Relaxed surfaces of Cs4NiPtAs4 (Pnnm)

Miller indices refer to the conventional cell with roughly a = 14.9 Å, b = 6.3 Å, c = 7.1 Å. A slab's termination, or an adsorbate's site, needn't be the most stable one. Unless it was free, the lattice is the bulk crystal's, which may come from another functional.

A (100) slab with CO added as an adsorbate (8 As, 1 C, 8 Cs, 2 Ni, 1 O and 2 Pt atoms), relaxed in r2SCAN with the first 10 atoms held:
22
Lattice="6.2742 0 0 0 7.1176 0 0 0 30.0634" pbc="T T F"
Cs 1.664 0 7.022
As 4.837 1.205 8.63
As 4.837 5.913 8.63
Cs 1.621 3.559 8.774
Ni 0.011 0 10.04
Pt 3.128 0 10.036
Cs 4.636 3.559 11.388
As 1.44 1.206 11.463
As 1.44 5.911 11.463
Cs 4.62 0 13.153
Cs 1.546 3.561 14.417
Cs 1.449 0.005 15.896
As 4.609 2.353 16.111
As 4.608 4.762 16.11
Pt 0.085 3.557 17.526
Ni 3.219 3.558 17.596
As 1.682 2.04 18.628
As 1.677 5.081 18.618
Cs 4.702 7.112 18.913
C 2.601 3.565 19.514
O 3.399 3.572 20.495
Cs 6.107 3.558 21.209

A (100) slab with CO added as an adsorbate (8 As, 1 C, 8 Cs, 2 Ni, 1 O and 2 Pt atoms), relaxed in r2SCAN with the first 10 atoms held:
22
Lattice="6.2742 0 0 0 7.1176 0 0 0 30.0634" pbc="T T F"
Cs 1.664 0 7.022
As 4.837 1.205 8.63
As 4.837 5.913 8.63
Cs 1.621 3.559 8.774
Ni 0.011 0 10.04
Pt 3.128 0 10.036
Cs 4.636 3.559 11.388
As 1.44 1.206 11.463
As 1.44 5.911 11.463
Cs 4.62 0 13.153
Cs 1.48 3.539 14.408
As 4.572 2.369 16.094
As 4.583 4.787 16.095
Cs 1.493 7.077 16.159
Ni 3.154 3.599 17.509
Pt 6.25 3.576 17.531
Cs 4.758 0.008 18.843
As 1.712 2.332 18.836
As 1.693 4.739 18.95
Cs 4.758 3.55 20.694
C 1.918 1.952 21.729
O 0.872 1.727 22.147

A (100) slab with CO added as an adsorbate (8 As, 1 C, 8 Cs, 2 Ni, 1 O and 2 Pt atoms), relaxed in r2SCAN with the first 10 atoms held:
22
Lattice="6.2742 0 0 0 7.1176 0 0 0 30.0634" pbc="T T F"
Cs 1.664 0 7.022
As 4.837 1.205 8.63
As 4.837 5.913 8.63
Cs 1.621 3.559 8.774
Ni 0.011 0 10.04
Pt 3.128 0 10.036
Cs 4.636 3.559 11.388
As 1.44 1.206 11.463
As 1.44 5.911 11.463
Cs 4.62 0 13.153
Cs 1.484 3.55 14.406
As 4.57 2.359 16.096
As 4.577 4.775 16.096
Cs 1.506 7.1 16.176
Ni 3.152 3.581 17.523
Pt 6.258 3.563 17.519
Cs 4.788 0 18.829
As 1.69 2.347 18.884
As 1.688 4.755 18.939
Cs 4.81 3.52 20.616
C 0.76 0.707 21.447
O 1.651 0.597 22.148

A (100) slab (8 As, 8 Cs, 2 Ni and 2 Pt atoms), relaxed in r2SCAN with the first 10 atoms held:
20
Lattice="6.2742 0 0 0 7.1176 0 0 0 30.0634" pbc="T T F"
Cs 1.664 0 7.022
As 4.837 1.205 8.63
As 4.837 5.913 8.63
Cs 1.621 3.559 8.774
Ni 0.011 0 10.04
Pt 3.128 0 10.036
Cs 4.636 3.559 11.388
As 1.44 1.206 11.463
As 1.44 5.911 11.463
Cs 4.62 0 13.153
Cs 1.48 3.559 14.409
As 4.573 2.353 16.098
As 4.572 4.767 16.099
Cs 1.498 0 16.168
Ni 3.14 3.559 17.516
Pt 6.26 3.56 17.525
Cs 4.752 0.001 18.778
As 1.695 2.354 18.927
As 1.695 4.764 18.928
Cs 4.793 3.56 20.544
